Relaxed surfaces of MoP (P-6m2)

Miller indices refer to the conventional cell with roughly a = 3.2 Å, c = 3.2 Å. A slab's termination, or an adsorbate's site, needn't be the most stable one. Unless it was free, the lattice is the bulk crystal's, which may come from another functional.

A (0001) slab (10 Mo and 10 P atoms), relaxed in r2SCAN:
20
Lattice="3.2347 0 0 0 5.6026 0 0 0 30.4895" pbc="T T F"
P 1.617 4.641 7.385
Mo 0 0.007 8.914
Mo 1.617 2.807 8.924
P 0 1.899 10.399
P 1.617 4.651 10.439
Mo 0 0.015 12.058
Mo 1.617 2.786 12.066
P 0 1.869 13.649
P 1.617 4.668 13.63
Mo 0 0.001 15.242
Mo 1.617 2.803 15.247
P 1.617 4.67 16.841
P 0 1.867 16.859
Mo 1.617 2.816 18.431
Mo 0 5.587 18.423
P 0 1.849 20.051
P 1.617 4.7 20.09
Mo 0 0.006 21.565
Mo 1.617 2.809 21.575
P 0 1.839 23.104

A (10-11) slab (7 Mo and 7 P atoms), relaxed in r2SCAN with the first 6 atoms held:
14
Lattice="3.2347 0 0 1.6173 4.2393 0 0 0 27.5459" pbc="T T F"
P 3.235 1.114 11.495
Mo 1.617 2.925 11.846
P 3.235 3.502 13.598
Mo 3.235 1.074 13.948
P 1.617 1.651 15.7
Mo 3.235 3.463 16.051
P 1.617 0.546 7.233
Mo 3.235 2.307 7.754
P 1.617 2.967 9.382
Mo 1.617 0.548 9.732
P 1.617 4.067 17.789
Mo 1.617 1.632 18.144
P 3.235 2.296 20.096
Mo 1.617 4.095 20.088

A (20-21) slab (12 Mo and 12 P atoms), relaxed in r2SCAN with the first 8 atoms held:
24
Lattice="3.2347 0 0 1.6173 6.9531 0 0 0 28.8951" pbc="T T F"
Mo 1.617 4.696 12.418
P 3.235 2.864 12.631
Mo 3.235 0.655 13.7
P 3.235 5.776 13.913
Mo 3.235 3.567 14.982
P 1.617 1.735 15.195
Mo 3.235 6.479 16.264
P 1.617 4.647 16.477
P 3.235 4.963 7.438
Mo 1.617 6.78 7.515
P 1.617 1.117 8.681
Mo 3.235 2.869 8.71
Mo 3.235 5.846 9.801
P 1.617 4.013 10.077
Mo 1.617 1.792 11.106
P 1.617 6.919 11.33
Mo 1.617 2.431 17.54
P 3.235 0.598 17.78
Mo 1.617 5.359 18.816
P 3.235 3.52 18.999
Mo 3.235 1.322 20.095
P 3.235 6.44 20.444
Mo 3.235 4.195 21.205
P 1.617 2.534 21.575

A (10-10) slab (6 Mo and 6 P atoms), relaxed in r2SCAN with the first 4 atoms held:
12
Lattice="3.1819 0 0 0 3.2347 0 0 0 29.5203" pbc="T T F"
Mo 0 0 12.893
P 1.591 1.617 13.826
Mo 0 1.617 15.694
P 1.591 0 16.628
Mo 0 0 7.504
P 1.591 1.617 8.143
Mo 0 1.617 10.043
P 1.591 0 11.009
Mo 0 0 18.498
P 1.591 1.617 19.428
Mo 0 1.617 21.246
P 1.591 0 22.285

A (30-31) slab (15 Mo and 15 P atoms), relaxed in r2SCAN with the first 12 atoms held:
30
Lattice="3.2347 0 0 1.6173 9.9483 0 0 0 27.5718" pbc="T T F"
P 3.235 0.475 11.322
Mo 1.617 5.317 11.77
P 3.235 3.528 12.218
Mo 1.617 8.371 12.666
P 3.235 6.581 13.114
Mo 3.235 1.476 13.562
P 3.235 9.634 14.01
Mo 3.235 4.529 14.458
P 1.617 2.739 14.906
Mo 3.235 7.582 15.354
P 1.617 5.792 15.802
Mo 1.617 0.687 16.25
Mo 1.617 9.798 7.531
P 3.235 7.996 7.706
Mo 3.234 2.961 8.435
P 1.617 1.24 8.547
Mo 3.234 6.093 9.225
P 1.617 4.368 9.464
Mo 3.235 9.165 9.944
P 1.617 7.382 10.445
Mo 1.617 2.269 10.829
P 1.618 8.843 16.7
Mo 1.617 3.761 17.135
P 3.235 1.965 17.541
Mo 1.617 6.82 18.022
P 3.234 5.033 18.615
Mo 1.617 9.844 18.878
P 3.235 8.065 19.442
Mo 3.235 2.901 19.646
P 1.617 1.306 20.192

A (30-32) slab (15 Mo and 15 P atoms), relaxed in r2SCAN with the first 10 atoms held:
30
Lattice="3.2347 0 0 0 11.0684 0 0 0 25.8543" pbc="T T F"
Mo 1.617 1.326 11.317
P 0 10.55 11.317
P 1.617 6.388 12.122
Mo 0 8.232 12.122
P 0 2.226 12.927
Mo 1.617 4.07 12.927
P 1.617 9.132 13.732
Mo 0 10.977 13.732
P 0 4.97 14.538
Mo 1.617 6.815 14.538
P 1.617 9.048 7.241
Mo 0 10.843 7.521
P 0 4.971 8.028
Mo 1.617 6.794 8.253
P 1.617 0.939 8.817
Mo 0 2.686 9.032
P 0 7.781 9.71
Mo 1.617 9.657 9.672
P 1.617 3.642 10.518
Mo 0 5.49 10.508
P 1.617 0.825 15.325
Mo 0 2.679 15.348
P 0 7.763 16.099
Mo 1.617 9.586 16.107
Mo 0 5.461 16.93
P 1.617 3.581 17.096
Mo 1.617 1.253 17.596
P 0 10.576 17.861
Mo 0 8.22 18.363
P 1.617 6.524 18.549

A (30-32) slab (30 Mo and 30 P atoms), relaxed in r2SCAN with the first 24 atoms held:
60
Lattice="3.2347 0 0 0 22.1368 0 0 0 26.6596" pbc="T T F"
Mo 1.617 1.326 11.317
P 0 10.55 11.317
Mo 1.617 12.395 11.317
P 0 21.618 11.317
P 1.617 6.388 12.122
Mo 0 8.232 12.122
P 1.617 17.456 12.122
Mo 0 19.301 12.122
P 0 2.226 12.927
Mo 1.617 4.07 12.927
P 0 13.294 12.927
Mo 1.617 15.139 12.927
P 1.617 9.132 13.732
Mo 0 10.977 13.732
P 1.617 20.2 13.732
Mo 0 22.045 13.732
P 0 4.97 14.538
Mo 1.617 6.815 14.538
P 0 16.038 14.538
Mo 1.617 17.883 14.538
P 1.617 0.808 15.343
Mo 0 2.652 15.343
P 1.617 11.876 15.343
Mo 0 13.721 15.343
P 1.617 20.116 7.246
Mo 0 21.913 7.511
P 0 4.894 8.018
P 0 16.042 8.052
Mo 1.617 6.688 8.319
Mo 1.617 17.863 8.254
P 1.617 0.92 8.824
P 1.617 11.899 8.837
Mo 0 2.671 9.043
Mo 0 13.725 9.041
P 0 7.855 9.618
P 0 18.842 9.714
Mo 1.617 20.716 9.679
Mo 1.617 9.605 9.828
P 1.617 3.645 10.526
Mo 0 5.512 10.47
P 1.617 14.684 10.505
Mo 0 16.54 10.515
P 0 7.739 16.109
Mo 1.617 9.591 16.142
P 0 18.816 16.125
Mo 1.617 20.634 16.126
Mo 0 5.433 16.927
P 1.617 14.678 16.901
Mo 0 16.505 16.913
P 1.617 3.55 17.1
Mo 1.617 1.226 17.61
Mo 1.617 12.373 17.737
P 0 10.494 17.869
P 0 21.624 17.913
Mo 0 8.169 18.374
Mo 0 19.258 18.393
P 1.617 6.467 18.541
P 1.617 17.515 18.673
Mo 1.617 15.15 19.161
P 0 13.455 19.341

A (11-22) slab (28 Mo and 28 P atoms), relaxed in r2SCAN:
56
Lattice="4.5374 0 0 0 11.2053 0 0 0 30.4586" pbc="T T F"
P 2.165 0.903 7.295
Mo 4.395 11.128 7.541
P 1.144 9.193 8.188
P 1.041 3.748 8.376
Mo 3.25 2.723 8.55
Mo 3.407 8.573 8.584
P 4.428 6.512 9.345
P 4.449 0.938 9.603
Mo 2.141 5.585 9.6
Mo 2.194 11.164 9.593
Mo 1.04 2.831 10.7
P 3.293 3.779 10.686
Mo 1.079 8.394 10.7
P 3.329 9.348 10.742
P 2.17 0.949 11.826
Mo 4.463 5.642 11.795
P 2.18 6.545 11.799
Mo 4.442 0.003 11.863
P 1.033 9.329 12.949
Mo 3.289 2.814 12.969
P 1.021 3.76 12.957
Mo 3.307 8.4 12.981
Mo 2.152 0.008 14.097
P 4.419 0.951 14.106
Mo 2.152 5.62 14.093
P 4.423 6.537 14.078
Mo 1.004 2.818 15.229
P 3.272 3.757 15.229
Mo 1.004 8.401 15.229
P 3.272 9.344 15.229
Mo 4.393 0.008 16.361
P 2.126 0.951 16.352
Mo 4.393 5.62 16.366
P 2.121 6.537 16.38
Mo 3.256 2.814 17.49
P 0.987 3.76 17.501
Mo 3.238 8.4 17.478
P 0.974 9.329 17.509
Mo 2.102 0.003 18.596
P 4.374 0.949 18.632
Mo 2.082 5.642 18.664
P 4.365 6.545 18.66
P 3.216 9.348 19.717
Mo 0.968 2.831 19.759
P 3.251 3.779 19.773
Mo 0.929 8.394 19.759
P 2.096 0.938 20.855
Mo 4.403 5.585 20.859
Mo 4.351 11.164 20.865
P 2.117 6.512 21.113
Mo 3.295 2.723 21.909
Mo 3.138 8.573 21.874
P 0.967 3.748 22.082
P 0.864 9.193 22.27
Mo 2.15 11.128 22.918
P 4.38 0.903 23.163

A (21-32) slab (30 Mo and 30 P atoms), relaxed in r2SCAN with the first 22 atoms held:
60
Lattice="7.2095 0 0 -0.0939 9.0742 0 0 0 27.8016" pbc="T T F"
P 2.106 1.063 11.697
P 2.06 5.6 11.697
Mo 1.357 3.324 12.285
Mo 1.31 7.861 12.285
P 6.413 2.186 12.579
P 6.366 6.723 12.579
Mo 5.664 4.447 13.166
Mo 5.617 8.984 13.166
P 3.511 3.309 13.46
P 3.464 7.846 13.46
Mo 2.809 1.033 14.048
Mo 2.762 5.57 14.048
P 0.608 4.432 14.342
P 0.561 8.969 14.342
Mo 7.116 2.156 14.929
Mo 7.069 6.693 14.929
P 4.962 1.018 15.223
P 4.915 5.555 15.223
Mo 4.213 3.279 15.811
Mo 4.166 7.816 15.811
P 2.06 2.141 16.104
P 2.013 6.678 16.104
P 1.512 8.92 7.285
P 6.364 1.03 8.12
Mo 1.38 1.998 8.127
P 6.398 5.566 8.119
Mo 1.276 6.798 8.081
P 3.613 2.232 8.949
Mo 5.739 3.287 8.882
P 3.519 6.662 8.92
Mo 5.66 7.786 8.885
Mo 2.72 9.028 9.638
Mo 2.815 4.434 9.72
P 0.656 3.379 9.929
P 0.559 7.878 9.981
Mo 7.137 1.095 10.508
Mo 7.093 5.607 10.547
P 4.945 4.469 10.811
P 4.865 9.007 10.793
Mo 4.259 2.205 11.394
Mo 4.209 6.742 11.393
Mo 1.288 4.421 16.696
Mo 1.271 8.945 16.686
P 6.312 7.812 16.936
P 6.375 3.288 16.97
Mo 5.707 1.009 17.56
Mo 5.638 5.524 17.592
P 3.465 4.412 17.823
P 3.419 8.941 17.878
Mo 2.819 2.123 18.418
Mo 2.834 6.639 18.398
P 0.718 0.966 18.88
P 0.625 5.621 18.888
Mo 7.154 3.301 19.216
Mo 6.805 7.925 19.174
P 5.084 2.114 19.796
P 4.854 6.461 19.881
Mo 4.606 8.831 19.878
Mo 4.104 4.253 20.032
P 1.959 3.584 20.444

A (11-22) slab (14 Mo and 14 P atoms), relaxed in r2SCAN:
28
Lattice="4.5374 0 0 0 5.6026 0 0 0 29.3244" pbc="T T F"
P 2.23 0.952 7.279
Mo 4.478 5.599 7.491
P 1.054 3.645 8.223
Mo 3.318 2.806 8.499
P 4.44 0.963 9.578
Mo 2.191 5.57 9.586
Mo 1.066 2.838 10.686
P 3.319 3.739 10.694
P 2.163 0.945 11.81
Mo 4.443 5.596 11.847
Mo 3.298 2.812 12.967
P 1.03 3.737 12.957
Mo 2.154 0.006 14.095
P 4.42 0.945 14.093
Mo 1.006 2.807 15.229
P 3.278 3.746 15.231
Mo 4.4 0.01 16.357
P 2.131 0.936 16.367
Mo 3.254 2.795 17.478
P 0.997 3.746 17.515
Mo 2.094 0.037 18.639
P 4.379 0.937 18.63
Mo 0.969 2.769 19.739
P 3.258 3.764 19.746
Mo 4.38 0.005 20.826
P 2.106 0.844 21.102
Mo 3.22 2.798 21.833
P 0.931 3.754 22.045

A (31-40) slab (15 Mo and 15 P atoms), relaxed in r2SCAN with the first 12 atoms held:
30
Lattice="3.1819 0 0 0 11.6628 0 0 0 25.9752" pbc="T T F"
P 1.591 10.766 10.916
Mo 0 4.037 11.175
P 1.591 2.243 11.693
Mo 0 7.177 11.952
P 1.591 5.383 12.47
Mo 0 10.317 12.729
P 1.591 8.523 13.247
Mo 0 1.794 13.506
P 1.591 0 14.024
Mo 0 4.934 14.283
P 1.591 3.14 14.8
Mo 0 8.074 15.059
Mo 0 11.55 7.546
P 1.591 9.721 7.739
Mo 0 3.045 8.308
P 1.591 1.308 8.531
Mo 0 6.225 9.081
P 1.591 4.489 9.308
Mo 0 9.439 9.64
P 1.591 7.649 10.126
Mo 0 0.899 10.377
P 1.591 6.279 15.561
Mo 0 11.234 15.79
P 1.591 9.456 16.333
Mo 0 2.654 16.566
P 1.591 0.823 17.259
Mo 0 5.839 17.332
P 1.591 4.011 17.915
Mo 0 8.888 17.998
P 1.591 7.236 18.644

A (11-20) slab (10 Mo and 10 P atoms), relaxed in r2SCAN:
20
Lattice="3.1819 0 0 0 5.6026 0 0 0 29.1361" pbc="T T F"
P 1.591 3.664 7.171
Mo 0 5.468 7.528
P 1.591 0.974 8.887
Mo 0 2.848 8.923
Mo 0 0.021 10.518
P 1.591 3.761 10.519
P 1.591 0.945 12.143
Mo 0 2.821 12.135
Mo 0 0.018 13.775
P 1.591 3.758 13.751
P 1.591 0.956 15.385
Mo 0 2.819 15.361
Mo 0 0.02 17.001
P 1.591 3.746 16.993
P 1.591 0.96 18.617
Mo 0 2.822 18.619
Mo 0 0.047 20.213
P 1.591 3.775 20.249
Mo 0 2.667 21.608
P 1.591 0.862 21.965
